Relaxed point defects in CuNa7Cl8 (Fm-3m)

Each is one defect in a periodic cell, named by the atoms that it adds and removes. Nearby atoms may have rearranged, and its site needn't be the most stable one. Unless it was free, the lattice is the bulk crystal's, which may come from another functional.

One Cl vacancy (Cl31Cu4Na28, charge +1), relaxed in r2SCAN+rVV10:
63
Lattice="0 10.984 0 -10.984 0 0 0 0 10.984" pbc="T T T"
Cl -2.656 0.009 -0.001
Cu -0.231 0.257 0.009
Na -2.836 2.769 0.003
Na -0.025 5.477 0.001
Cu -5.167 5.858 0.006
Cl -10.876 0.001 2.303
Cl -5.486 5.493 2.47
Cl -8.264 2.7 2.706
Na -5.511 2.72 2.712
Cl -2.759 2.733 2.747
Na -8.225 5.475 2.749
Na -10.969 8.214 2.732
Cl -2.744 8.228 2.736
Cl -8.229 8.266 2.698
Cl -5.514 10.97 2.661
Na -2.768 10.971 2.736
Na -0.026 2.744 2.774
Na -2.76 5.471 2.765
Na -5.49 8.26 2.763
Na -8.177 10.981 2.902
Cl -0.01 5.48 3.151
Cl -5.503 2.412 5.492
Na -8.27 2.737 5.479
Na -2.76 2.73 5.488
Cl -0.029 2.678 5.492
Cl -8.093 5.483 5.485
Na -5.476 5.468 5.484
Cl -2.829 5.483 5.491
Cu -0.219 5.496 5.489
Na -8.26 8.224 5.476
Na -2.722 8.232 5.476
Cl -0.008 8.288 5.491
Cl -5.485 8.559 5.49
Cl -8.322 10.977 5.496
Cl -2.747 10.977 5.497
Na -0.016 10.974 5.482
Cu -5.216 10.98 5.677
Cl -0.003 5.477 7.828
Na -8.192 10.977 8.083
Cl -2.751 2.723 8.234
Na -0.008 2.739 8.212
Na -8.222 5.473 8.217
Na -2.748 5.47 8.216
Na -5.47 8.213 8.208
Cl -2.733 8.227 8.234
Cl -5.492 10.958 8.243
Cl -8.25 2.696 8.265
Na -5.506 2.731 8.263
Na -10.961 8.214 8.252
Cl -8.215 8.269 8.275
Na -2.708 10.963 8.258
Cl -5.479 5.487 8.505
Cl -10.863 0 8.697
Cl -5.578 2.65 10.97
Cl -0.035 2.782 10.983
Na -8.257 2.876 10.979
Cl -8.322 5.481 10.979
Cl -2.784 5.496 10.981
Na -8.292 8.086 10.978
Cl -0.001 8.141 10.983
Cl -5.541 8.241 10.97
Na -2.715 8.256 10.98
Na -5.31 10.978 10.962

One Cl vacancy (Cl31Cu4Na28, charge -1), loosely relaxed in r2SCAN+rVV10:
63
Lattice="0 10.984 0 -10.984 0 0 0 0 10.984" pbc="T T T"
Na -2.772 2.711 0.001
Cl -0.031 2.813 0.002
Cu -5.473 5.518 0.019
Cl -2.942 5.489 0.001
Cl -0.031 8.162 0.001
Na -2.765 8.274 0.002
Cl -3.021 10.983 0.001
Na -5.518 2.739 2.736
Na -0.031 2.719 2.719
Na -8.27 5.489 2.749
Cl -5.521 5.488 2.699
Na -5.518 8.238 2.747
Na -0.033 8.269 2.713
Na -2.767 10.978 2.712
Cl -0.032 0 2.814
Cl -2.778 2.745 2.751
Cl -8.259 2.762 2.76
Na -2.771 5.485 2.763
Cl -8.26 8.217 2.76
Cl -2.78 8.228 2.751
Na -8.262 10.978 2.774
Cl -0.026 5.493 2.901
Cl -5.528 10.982 2.941
Cu -5.466 0.013 5.478
Na -8.27 2.746 5.486
Cl -5.521 2.705 5.489
Na -2.772 2.756 5.494
Cl -0.026 2.896 5.495
Cu -10.903 5.49 5.491
Cl -8.33 5.49 5.487
Na -5.527 5.486 5.49
Cl -2.736 5.487 5.492
Cl -0.026 8.082 5.493
Na -8.268 8.23 5.489
Na -2.771 8.219 5.495
Cl -5.522 8.268 5.49
Cl -8.129 10.981 5.485
Cl -2.914 10.98 5.494
Na -0.023 10.979 5.495
Cl -5.526 0 8.04
Cl -0.026 5.49 8.084
Na -8.261 0.001 8.186
Cl -0.031 0 8.177
Na -5.519 2.747 8.24
Cl -2.777 2.747 8.236
Cl -8.261 2.764 8.216
Na -8.271 5.492 8.223
Na -2.77 5.488 8.222
Cl -8.261 8.22 8.218
Na -5.518 8.238 8.231
Cl -2.779 8.231 8.236
Na -0.032 2.716 8.271
Cl -5.52 5.492 8.278
Na -0.034 8.268 8.273
Na -2.767 10.98 8.273
Cu -8.745 0.003 10.977
Na -5.761 0.013 10.969
Na -8.258 2.788 10.978
Cl -5.527 2.908 10.983
Cl -8.102 5.495 10.982
Na -0.027 5.494 10.979
Cl -5.528 8.072 10.983
Na -8.26 8.207 10.978

One Na vacancy (Cl32Cu4Na27, charge -1), relaxed in r2SCAN+rVV10:
63
Lattice="0 10.984 0 -10.984 0 0 0 0 10.984" pbc="T T T"
Na -5.492 -0.001 -0.001
Cu 0 0.001 0.002
Cu -5.492 5.493 -0.001
Na 0 5.492 0
Cl -0.004 8.366 0
Cl -5.492 5.491 2.306
Cl -0.001 -0.001 2.615
Cl -5.492 -0.001 2.704
Na -5.489 2.727 2.726
Na -8.257 5.49 2.725
Na -2.728 5.49 2.725
Cl 0 5.491 2.705
Na -5.497 8.256 2.724
Na -10.98 2.758 2.75
Cl -8.224 2.757 2.752
Cl -2.755 2.756 2.752
Cl -8.23 8.225 2.754
Cl -2.761 8.224 2.755
Na -0.007 8.223 2.757
Na -8.224 10.982 2.752
Na -2.762 10.979 2.754
Cl -8.279 0 5.489
Cl -2.706 -0.001 5.49
Na 0 0 5.489
Cl -5.491 2.304 5.49
Cl -10.981 2.704 5.487
Na -8.253 2.725 5.482
Na -2.725 2.728 5.485
Cl -8.678 5.49 5.491
Cl -2.305 5.492 5.49
Cu 0.001 5.494 5.493
Na -8.26 8.256 5.487
Na -2.73 8.257 5.488
Cl -0.002 8.28 5.491
Cl -5.493 8.677 5.491
Cu -5.49 10.982 5.495
Na -10.977 2.76 8.218
Cl -8.223 2.755 8.219
Cl -2.754 2.755 8.222
Cl -8.23 8.225 8.224
Cl -2.761 8.224 8.224
Na -0.005 8.224 8.224
Na -8.224 10.981 8.219
Na -2.759 10.979 8.222
Na -5.488 2.724 8.25
Na -8.258 5.489 8.253
Na -2.729 5.489 8.252
Cl -0.001 5.492 8.279
Na -5.497 8.25 8.253
Cl -5.492 10.981 8.276
Cl 0.001 0 8.368
Cl -5.493 5.489 8.676
Cl -8.363 0 10.979
Cl -10.981 2.619 10.98
Cl -5.489 2.701 10.981
Na -8.219 2.759 10.971
Na -2.754 2.755 10.975
Cl -8.282 5.492 10.982
Cl -2.702 5.49 10.982
Na -8.232 8.225 10.978
Na -2.766 8.221 10.98
Cl -5.496 8.281 10.981
Cl -2.621 10.981 10.982

One Cu vacancy (Cl32Cu3Na28, charge -1), relaxed in r2SCAN+rVV10:
63
Lattice="0 10.984 0 -10.984 0 0 0 0 10.984" pbc="T T T"
Cl -8.133 -0.001 0.001
Cl -2.85 0 0.001
Na -8.274 2.71 0.001
Cl -0.001 2.85 0.002
Cl -8.086 5.491 -0.001
Cu -5.494 5.492 0.002
Na -0.005 5.491 0.003
Cl 0 8.134 0.001
Na -2.711 0.006 2.713
Na -10.98 2.711 2.713
Na -5.484 2.752 2.745
Na -8.225 5.489 2.748
Cl -5.485 5.493 2.697
Na -2.74 5.502 2.746
Na -5.475 8.237 2.741
Cl -2.746 8.234 2.75
Na -10.973 8.273 2.713
Na -8.272 10.981 2.713
Cl 0.001 0 2.849
Cl -8.225 2.753 2.756
Cl -2.751 2.761 2.752
Cl -8.219 8.226 2.752
Cl -5.491 0.001 2.9
Cl -10.979 5.492 2.9
Na -10.983 0.006 5.495
Cu -5.494 -0.001 5.493
Cl -2.893 0.005 5.493
Na -8.237 2.743 5.49
Cl -5.494 2.7 5.488
Na -2.753 2.758 5.485
Cl -0.002 2.897 5.494
Cl -8.283 5.488 5.49
Na -5.491 5.49 5.485
Cl -2.701 5.497 5.489
Cu 0 5.493 5.495
Cl -10.98 8.088 5.493
Na -8.226 8.227 5.484
Na -2.742 8.244 5.482
Cl -5.487 8.282 5.486
Cl -8.09 10.98 5.494
Cl -5.493 -0.001 8.081
Cl -0.001 0 8.138
Cl -0.004 5.491 8.088
Cl -8.234 2.75 8.229
Na -5.501 2.754 8.226
Cl -2.761 2.759 8.226
Na -8.239 5.484 8.229
Na -2.759 5.499 8.227
Cl -8.228 8.223 8.225
Na -5.49 8.229 8.224
Cl -2.755 8.232 8.224
Na -2.712 0.004 8.274
Na -0.007 2.711 8.275
Cl -5.496 5.492 8.284
Na -10.982 8.273 8.274
Na -8.274 10.978 8.275
Na -5.492 0.003 10.97
Na -2.712 2.711 10.981
Cl -5.493 2.894 10.981
Cl -2.899 5.493 10.982
Cl -5.491 8.09 10.979
Na -8.273 8.272 10.98
Na -2.711 8.273 10.978

One interstitial Cl atom (Cl33Cu4Na28, charge -1), relaxed in r2SCAN+rVV10:
65
Lattice="0 10.984 0 -10.984 0 0 0 0 10.984" pbc="T T T"
Na -5.509 0.032 0.034
Na -10.952 5.473 0.033
Cu -10.904 0.081 0.081
Cl -5.396 5.587 1.922
Cl -0.032 10.951 2.592
Cl -8.307 2.678 2.678
Cl -2.8 2.741 2.745
Na -0.033 2.734 2.738
Na -2.769 5.46 2.654
Cl -0.039 5.471 2.684
Cl -8.243 8.184 2.743
Na -5.524 8.215 2.654
Cl -2.784 8.2 2.739
Na -0.014 8.199 2.72
Cl -5.511 10.946 2.684
Na -8.248 10.951 2.738
Na -2.785 10.969 2.72
Na -5.559 2.833 2.834
Na -8.152 5.425 2.832
Cl -6.256 4.732 4.728
Na -8.153 2.831 5.426
Na -2.654 8.328 5.41
Na -10.951 0.032 5.476
Na -2.768 2.654 5.462
Cl -0.04 2.677 5.473
Cl -2.474 5.476 5.479
Na -8.33 8.216 5.461
Cl -0.052 8.352 5.475
Cl -5.505 8.513 5.48
Cl -8.307 10.945 5.472
Cl -2.632 10.932 5.477
Cl -5.398 1.927 5.589
Cl -9.061 5.585 5.589
Cu -0.269 5.618 5.596
Cu -5.336 10.718 5.603
Na -4.861 6.124 6.123
Cl -2.855 8.128 8.13
Cl -8.24 2.742 8.186
Na -5.522 2.652 8.217
Cl -2.783 2.737 8.203
Na -0.012 2.72 8.199
Na -8.331 5.461 8.217
Cl -8.246 8.2 8.201
Na -0.027 8.214 8.217
Na -8.263 10.97 8.198
Na -2.766 10.956 8.223
Na -2.652 5.408 8.332
Na -5.575 8.33 8.331
Cl -0.028 10.955 8.339
Cl -0.05 5.473 8.358
Cl -5.507 10.933 8.356
Cl -5.506 5.477 8.51
Cu -5.385 5.601 10.715
Cl -5.512 2.679 10.948
Cl -8.303 5.471 10.947
Cl -2.628 5.472 10.935
Cl -5.511 8.356 10.934
Cl -0.031 2.588 10.954
Na -8.248 2.735 10.951
Na -2.785 2.719 10.974
Na -8.264 8.199 10.971
Na -2.772 8.213 10.957
Cl -0.029 8.338 10.957
Cl -8.395 10.952 10.954
Cl -2.644 10.954 10.959

One interstitial Na atom (Cl32Cu4Na29, charge +1), loosely relaxed in r2SCAN+rVV10:
65
Lattice="0 10.984 0 -10.984 0 0 0 0 10.984" pbc="T T T"
Cl -2.847 0.039 0.029
Cl -5.553 2.736 0.018
Na -8.248 2.794 0.04
Na -2.838 2.837 0.031
Cl -0.035 2.864 0.038
Cl -8.3 5.466 0.033
Cl -2.693 5.549 0.024
Cu -5.637 5.659 0.037
Cl -5.464 8.268 0.03
Na -2.791 8.263 0.034
Na -5.505 0.03 0.082
Na -0.034 5.511 0.103
Na -0.25 0.253 0.232
Na -8.034 8.037 0.215
Cl -5.526 5.539 2.43
Na -5.524 2.777 2.72
Na -2.778 5.524 2.741
Na -8.26 0.023 2.795
Na -2.846 0.029 2.84
Cl -0.035 0.023 2.84
Cl -5.556 0.053 2.84
Cl -8.274 2.749 2.764
Cl -2.772 2.782 2.767
Na -8.273 5.477 2.825
Cl -8.273 8.252 2.808
Na -5.5 8.32 2.83
Cl -2.753 8.261 2.762
Na -0.031 8.264 2.798
Na -0.03 2.789 2.86
Cl -0.036 5.527 3.044
Cl -8.167 0.017 5.489
Na -0.062 0.031 5.515
Na -2.727 2.742 5.527
Na -8.321 2.828 5.506
Cl -5.512 2.76 5.518
Na -5.519 5.541 5.485
Cl -2.782 5.523 5.523
Cu -0.365 5.77 5.492
Na -8.26 8.227 5.513
Cl -0.033 8.222 5.488
Na -2.834 8.325 5.506
Cl -2.797 0.038 5.556
Cl -0.025 2.724 5.558
Cl -8.187 5.529 5.55
Cl -5.55 8.231 5.566
Cu -5.876 0.477 5.813
Cl -0.033 5.465 7.966
Cl -5.484 0.04 8.14
Na -8.09 0.193 8.092
Na -0.207 8.043 8.078
Na -2.79 0.028 8.255
Cl -8.259 2.801 8.273
Na -5.496 2.823 8.315
Cl -2.767 2.764 8.282
Na -0.036 2.789 8.256
Na -8.277 5.506 8.263
Na -2.783 5.505 8.301
Cl -8.328 8.316 8.338
Na -5.512 8.278 8.275
Cl -2.805 8.263 8.276
Cl -10.954 10.944 8.321
Cl -5.54 5.551 8.623
Cu -9.659 9.619 9.682
Cl -10.965 8.266 10.968
Cl -8.304 10.956 10.961

One interstitial Cu atom (Cl32Cu5Na28, charge +1), relaxed in r2SCAN+rVV10:
65
Lattice="0 10.984 0 -10.984 0 0 0 0 10.984" pbc="T T T"
Cl -8.144 0.002 0.027
Cl -10.98 2.838 0.028
Na -8.21 2.773 0.014
Cl -2.784 5.472 0.029
Cl -5.511 8.2 0.032
Cl -0.029 8.192 0.019
Na -2.717 8.266 0.041
Cu -0.168 10.796 0.025
Cl -2.79 10.953 0.018
Cl -10.974 0.009 2.377
Na -5.303 2.552 2.534
Na -8.434 5.678 2.536
Cl -2.693 2.725 2.741
Cl -5.543 5.44 2.739
Cl -8.258 8.29 2.743
Na -2.723 10.957 2.749
Na -8.21 0.014 2.769
Na -10.968 2.773 2.77
Cl -8.19 2.792 2.801
Na -2.778 5.468 2.78
Na -5.517 8.206 2.777
Cl -2.774 8.209 2.763
Na -0.024 8.262 2.751
Cl -0.049 5.51 3.099
Cl -5.471 10.934 3.097
Cu -6.846 4.138 4.101
Na -2.768 2.724 5.475
Cl -0.07 2.653 5.508
Cl -5.54 2.825 5.457
Cl -8.158 5.445 5.457
Cl -2.709 5.48 5.512
Cu -0.302 5.81 5.504
Na -8.261 8.217 5.481
Na -2.766 8.22 5.511
Cl -0.029 8.238 5.508
Cl -5.505 8.273 5.512
Cu -5.171 10.68 5.503
Cl -8.328 10.914 5.507
Cl -2.747 10.955 5.505
Na -0.021 10.962 5.486
Na -8.435 2.549 5.673
Na -5.335 5.65 5.725
Cl -5.494 0.008 7.903
Cl -10.977 5.493 7.902
Na -5.52 2.724 8.238
Cl -2.77 2.738 8.224
Na -8.26 5.464 8.236
Na -2.685 5.457 8.226
Cl -8.245 8.214 8.227
Na -5.528 8.301 8.233
Cl -8.254 2.731 8.288
Na -0.021 2.719 8.269
Cl -2.78 8.207 8.271
Na -0.013 8.238 8.264
Na -8.265 10.962 8.269
Na -2.755 10.973 8.265
Cl -5.496 5.488 8.382
Cl -0.023 10.962 8.652
Cu -4.918 6.064 10.508
Cl -5.462 2.702 10.923
Cl -8.275 5.521 10.923
Na -0.001 5.494 10.892
Na -5.484 10.981 10.91
Na -2.72 2.698 10.962
Na -8.282 8.262 10.963

Cl in place of one Na atom (Cl33Cu4Na27, charge -2), relaxed in r2SCAN+rVV10:
64
Lattice="0 10.984 0 -10.984 0 0 0 0 10.984" pbc="T T T"
Cu -10.954 0.007 0.006
Na -5.471 0.02 0.019
Cl -2.613 -0.001 0
Cl -10.969 2.597 -0.001
Cl -5.483 2.674 0.001
Na -2.753 2.765 0.014
Na -10.937 5.482 0.025
Cl -5.415 5.537 2.045
Cl -10.97 -0.001 2.595
Cl -0.029 5.489 2.646
Cl -5.483 0.002 2.675
Cl -8.224 2.749 2.749
Na -2.773 5.497 2.718
Cl -8.212 8.208 2.75
Na -5.474 8.204 2.749
Cl -2.739 8.236 2.738
Na -2.755 0.013 2.766
Na -10.962 2.774 2.775
Cl -2.756 2.761 2.762
Na -10.96 8.209 2.77
Na -8.209 10.977 2.771
Na -5.505 2.895 2.895
Na -8.048 5.475 3.012
Cl -6.233 5.182 5.186
Na -10.938 0.025 5.483
Cl -5.415 2.043 5.538
Cl -0.03 2.645 5.489
Na -2.773 2.718 5.498
Na -8.048 3.01 5.475
Cl -9.274 5.547 5.546
Cl -2.641 5.49 5.491
Cu -0.471 5.515 5.504
Na -8.209 8.1 5.473
Na -2.768 8.256 5.473
Cl -0.057 8.386 5.485
Cl -5.471 8.614 5.491
Cu -5.515 10.823 5.483
Cl -8.283 10.959 5.487
Cl -2.615 10.962 5.488
Na -8.209 5.473 8.099
Cl -2.738 2.737 8.236
Na -10.96 2.771 8.208
Cl -8.211 2.751 8.208
Na -5.472 2.757 8.204
Na -10.961 8.209 8.209
Cl -8.215 8.209 8.209
Na -5.47 8.216 8.215
Cl -2.738 8.219 8.219
Na -8.206 10.973 8.206
Na -2.739 10.966 8.215
Na -2.766 5.472 8.257
Cl -5.476 10.958 8.348
Cl -0.055 5.485 8.385
Cl -10.965 10.982 8.38
Cl -5.471 5.493 8.615
Cu -5.531 5.479 10.824
Na -8.208 2.771 10.975
Cl -8.282 5.487 10.961
Cl -2.615 5.488 10.963
Na -8.207 8.207 10.972
Na -2.742 8.214 10.966
Cl -5.478 8.349 10.957
Cl -10.965 8.379 10.982
Cl -8.343 10.981 10.98

Cl in place of one Cu atom (Cl33Cu3Na28, charge -2), relaxed in r2SCAN+rVV10:
64
Lattice="0 10.984 0 -10.984 0 0 0 0 10.984" pbc="T T T"
Na -5.232 0.049 0.031
Cu -5.483 5.51 0.071
Na -10.768 5.784 0.14
Cl -10.448 0.644 0.657
Na -8.587 10.946 2.428
Na -0.067 2.476 2.458
Cl -8.267 2.727 2.724
Na -5.555 2.709 2.706
Cl -2.8 2.719 2.71
Na -8.256 5.428 2.725
Na -2.762 5.444 2.719
Cl -5.52 5.46 2.714
Cl -8.275 8.188 2.71
Na -5.528 8.225 2.716
Cl -2.797 8.171 2.728
Na -2.768 10.949 2.726
Na -0.043 8.226 2.762
Cl -5.534 10.961 2.843
Cl -0.011 5.457 2.898
Cl -0.261 10.737 3.458
Na -8.245 2.731 5.423
Na -2.76 2.719 5.435
Na -8.227 8.21 5.444
Cl -3.063 -0.001 5.525
Cu -5.488 0.064 5.506
Cl -5.516 2.721 5.458
Cl -0.006 2.909 5.455
Cu -10.957 5.534 5.536
Cl -8.25 5.46 5.458
Na -5.475 5.471 5.47
Cl -2.722 5.475 5.472
Cl -10.961 7.997 5.542
Cl -5.493 8.21 5.464
Na -2.72 8.262 5.462
Cl -7.997 10.966 5.462
Na -10.745 0.165 5.793
Cl -10.963 5.542 8.004
Cl -5.444 10.968 8.07
Cl -8.274 2.712 8.186
Na -5.526 2.718 8.221
Cl -2.796 2.732 8.164
Na -0.043 2.763 8.223
Na -8.227 5.449 8.21
Cl -5.492 5.467 8.21
Cl -8.231 8.183 8.179
Na -5.487 8.221 8.217
Cl -2.74 8.214 8.21
Na -8.216 10.946 8.239
Cl -10.977 0.001 8.279
Na -2.721 5.464 8.254
Na -10.971 8.275 8.275
Na -2.71 10.968 8.269
Cl -0.254 3.44 10.731
Cl -7.657 10.776 10.778
Na -8.591 2.424 10.946
Na -2.769 2.747 10.938
Na -8.217 8.234 10.944
Cl -5.536 2.859 10.956
Cl -8.01 5.46 10.964
Cl -3.047 5.532 10.978
Cl -5.445 8.062 10.965
Cl -10.979 8.273 10.982
Na -2.714 8.272 10.96
Cl -2.725 10.976 10.966

Na in place of one Cl atom (Cl31Cu4Na29, charge +2), relaxed in r2SCAN+rVV10:
64
Lattice="0 10.984 0 -10.984 0 0 0 0 10.984" pbc="T T T"
Cl -2.573 0.035 0.041
Cl -10.919 2.639 0.005
Cl -5.459 8.325 0
Cu -1.282 1.417 1.397
Cl -5.412 5.446 2.332
Cl -10.903 0.008 2.587
Cl -8.213 8.278 2.646
Cl -8.142 2.67 2.664
Na -5.449 2.73 2.729
Cl -2.65 2.685 2.67
Na -8.156 5.497 2.724
Na -2.668 5.475 2.717
Na -10.953 8.194 2.718
Na -5.463 8.188 2.71
Cl -2.703 8.173 2.719
Cl -5.493 10.968 2.72
Na -2.878 10.77 2.899
Na -8.151 10.96 2.877
Na -10.719 2.958 2.983
Cl -10.929 5.534 3.097
Cu -5.21 10.956 5.224
Cl -5.412 2.435 5.444
Cl -10.957 8.212 5.44
Cl -8.206 10.945 5.427
Cl -10.934 2.66 5.515
Na -8.173 2.719 5.508
Na -2.662 2.71 5.48
Cl -8.037 5.46 5.46
Na -5.419 5.515 5.548
Cl -2.741 5.456 5.452
Cu -0.232 5.78 5.5
Na -8.204 8.204 5.462
Na -2.716 8.212 5.494
Cl -5.442 8.489 5.463
Na -10.943 10.96 5.465
Cl -2.744 10.951 5.495
Cl -10.947 5.45 7.87
Na -8.103 10.946 7.989
Na -10.954 2.71 8.153
Na -5.463 2.685 8.189
Cl -2.706 2.729 8.184
Na -8.201 5.463 8.203
Na -2.703 5.487 8.208
Na -10.922 8.165 8.156
Cl -2.684 8.218 8.233
Cl -10.872 10.933 8.212
Na -2.717 10.958 8.193
Cl -8.211 2.66 8.292
Cl -8.191 8.243 8.263
Na -5.438 8.259 8.258
Cl -5.453 10.973 8.316
Cl -5.442 5.458 8.583
Na -2.907 2.893 10.77
Na -10.851 10.728 10.78
Cu -5.234 5.278 10.947
Na -10.972 5.443 10.855
Na -8.103 7.97 10.949
Cl -10.893 8.139 10.946
Cl -5.512 2.687 10.974
Na -8.157 2.868 10.961
Cl -8.328 5.418 10.962
Cl -2.667 5.484 10.958
Na -2.728 8.187 10.959
Na -5.249 10.974 10.981

Na in place of one Cl atom (Cl31Cu4Na29, charge -2), relaxed in r2SCAN+rVV10:
64
Lattice="0 10.984 0 -10.984 0 0 0 0 10.984" pbc="T T T"
Cl -5.427 3.301 0.014
Na -10.883 5.471 0.032
Cl -2.611 5.497 0.004
Cl -5.394 7.814 0.008
Na -10.048 10.958 0.003
Cu -1.644 10.956 0.043
Na -6.547 10.942 0.124
Cu -5.135 5.552 0.263
Na -2.657 0.004 2.64
Na -10.9 2.729 2.717
Na -5.409 2.741 2.725
Cl -2.675 2.757 2.744
Na -8.157 5.505 2.731
Na -2.613 5.486 2.733
Na -10.902 8.264 2.699
Na -5.408 8.26 2.721
Na -8.154 0.023 2.846
Cl -8.139 2.791 2.771
Cl -10.897 5.496 2.805
Cl -5.37 5.516 2.791
Cl -8.133 8.218 2.769
Cl -2.679 8.223 2.751
Cl -10.822 0.006 2.929
Cl -5.4 10.981 3.14
Cu -5.148 10.737 5.392
Na -10.886 0.021 5.518
Cl -8.222 0.002 5.497
Na -2.682 2.716 5.473
Na -8.128 2.765 5.474
Cl -5.387 2.824 5.465
Cl -10.914 2.982 5.494
Cl -8.173 5.504 5.477
Na -5.416 5.488 5.495
Cl -2.593 5.484 5.487
Cl -10.905 8 5.49
Na -8.151 8.233 5.474
Cl -5.374 8.189 5.462
Na -2.639 8.22 5.472
Cl -2.593 10.961 5.476
Cu -0.161 5.496 5.747
Cl -5.421 10.973 7.63
Cl -10.839 0.003 8.115
Na -8.108 0.014 8.184
Cl -8.149 2.79 8.184
Cl -2.66 2.763 8.205
Cl -10.902 5.492 8.156
Na -8.103 5.496 8.224
Cl -5.381 5.51 8.158
Cl -8.142 8.206 8.179
Cl -2.666 8.23 8.204
Na -2.706 0.013 8.336
Na -10.904 2.722 8.264
Na -5.402 2.724 8.26
Na -2.684 5.49 8.263
Na -10.901 8.266 8.264
Na -5.408 8.262 8.259
Cl -4.118 0.157 10.73
Na -2.712 2.612 10.959
Na -8.139 2.821 10.96
Cl -10.843 2.857 10.97
Cl -8.198 5.49 10.97
Cl -10.809 8.08 10.96
Na -8.126 8.137 10.956
Na -2.655 8.361 10.96

Na in place of one Cl atom (Cl31Cu4Na29, charge -1, atomic moments summing to 0.2 μB), relaxed in r2SCAN+rVV10:
64
Lattice="0 10.984 0 -10.984 0 0 0 0 10.984" pbc="T T T"
Cl -10.832 2.738 0.019
Na -8.056 2.786 0.012
Na -10.896 5.44 0.024
Cl -2.576 5.524 0.019
Cl -10.79 8.147 0.017
Na -2.528 8.22 0.035
Cl -5.451 3.597 0.117
Na -10.835 10.934 0.067
Cu -2.628 10.925 0.067
Cu -5.219 5.786 0.252
Na -6.286 10.476 0.477
Cl -2.623 2.737 2.742
Na -5.342 2.791 2.749
Na -8.097 5.503 2.732
Cl -8.036 8.294 2.68
Cl -10.782 0 2.848
Cl -8.084 2.74 2.754
Na -10.851 2.769 2.767
Na -2.596 5.465 2.78
Na -10.841 8.224 2.77
Na -5.281 8.17 2.779
Cl -2.596 8.18 2.802
Na -2.507 10.944 2.769
Na -8.163 0.05 2.923
Cl -10.838 5.491 2.851
Cl -5.351 5.529 2.871
Cl -5.361 10.962 2.971
Cu -5.232 10.743 5.176
Cl -5.354 8.096 5.419
Na -8.099 2.722 5.519
Na -2.642 2.734 5.474
Cl -5.368 2.796 5.462
Cl -10.852 2.868 5.504
Na -5.376 5.436 5.528
Cl -8.274 5.487 5.483
Cl -2.444 5.476 5.507
Cl -10.839 8.117 5.51
Na -8.093 8.245 5.475
Na -2.599 8.204 5.511
Cl -8.267 10.973 5.507
Cl -2.565 10.962 5.456
Na -10.892 0.011 5.555
Cu -10.909 5.43 5.602
Cl -5.45 10.867 7.364
Cl -10.859 5.5 8.146
Na -5.355 8.243 8.15
Na -2.763 0.029 8.208
Cl -2.578 2.796 8.189
Na -8.094 5.464 8.233
Cl -5.372 5.51 8.165
Na -2.653 5.508 8.245
Cl -8.097 8.231 8.241
Cl -2.638 8.245 8.24
Na -8.065 10.964 8.183
Cl -10.832 0.001 8.251
Cl -8.081 2.707 8.269
Na -5.328 2.697 8.294
Na -10.851 2.754 8.258
Na -10.875 8.252 8.256
Cl -4.639 0.776 10.173
Na -8.171 8.046 10.93
Na -2.753 2.773 10.959
Cl -8.268 5.458 10.981
Cl -5.369 7.992 10.983

Cu in place of one Cl atom (Cl31Cu5Na28, charge +2), relaxed in r2SCAN+rVV10:
64
Lattice="0 10.984 0 -10.984 0 0 0 0 10.984" pbc="T T T"
Na -8.141 2.909 0.014
Na -2.835 8.109 0.025
Cl -10.915 8.172 0.042
Na -10.982 5.472 0.05
Cu -0.627 0.89 0.877
Cl -5.424 5.484 2.357
Cl -5.475 0.014 2.613
Cl -8.181 2.71 2.691
Na -5.416 2.719 2.725
Cl -2.613 2.679 2.661
Na -2.697 5.466 2.729
Cl -2.703 8.221 2.717
Cl -8.21 8.286 2.678
Na -5.466 8.27 2.706
Cl -10.887 10.967 2.731
Na -8.167 5.518 2.763
Na -10.948 8.203 2.802
Na -2.829 10.91 2.84
Na -10.847 2.871 2.894
Na -8.103 10.977 2.913
Cl -10.941 5.511 3.096
Na -10.941 0.013 5.49
Cl -8.219 0.024 5.494
Cl -5.423 2.477 5.469
Na -2.712 2.724 5.465
Cl -10.943 2.757 5.526
Na -8.163 2.763 5.506
Cu -0.229 5.233 5.485
Cl -8.053 5.502 5.492
Na -5.422 5.545 5.452
Cl -2.745 5.473 5.471
Na -2.666 8.226 5.477
Cl -10.945 8.3 5.453
Na -8.209 8.263 5.468
Cl -5.425 8.512 5.482
Cl -2.736 10.981 5.487
Cu -5.175 10.981 5.785
Cl -10.95 5.453 7.882
Na -2.732 0.034 8.139
Na -10.9 8.093 8.057
Na -8.152 10.971 8.069
Cl -5.455 0.025 8.214
Cl -2.694 2.744 8.227
Na -10.935 2.783 8.202
Na -5.458 2.783 8.197
Na -8.197 5.485 8.221
Na -2.709 5.517 8.21
Na -5.456 8.25 8.23
Cl -10.893 0.04 8.272
Cl -8.199 2.686 8.306
Cl -8.213 8.291 8.285
Cl -2.649 8.285 8.278
Cl -5.44 5.508 8.588
Cu -0.516 10.079 10.148
Na -5.291 0.025 10.933
Cl -5.466 2.719 10.946
Na -2.783 2.837 10.907
Cl -5.49 8.368 10.948
Cl -10.905 2.773 10.965
Cu -5.224 5.231 10.961
Cl -8.335 5.481 10.983
Cl -2.679 5.47 10.965
Na -8.121 8.06 10.974
Cl -2.556 10.967 10.962
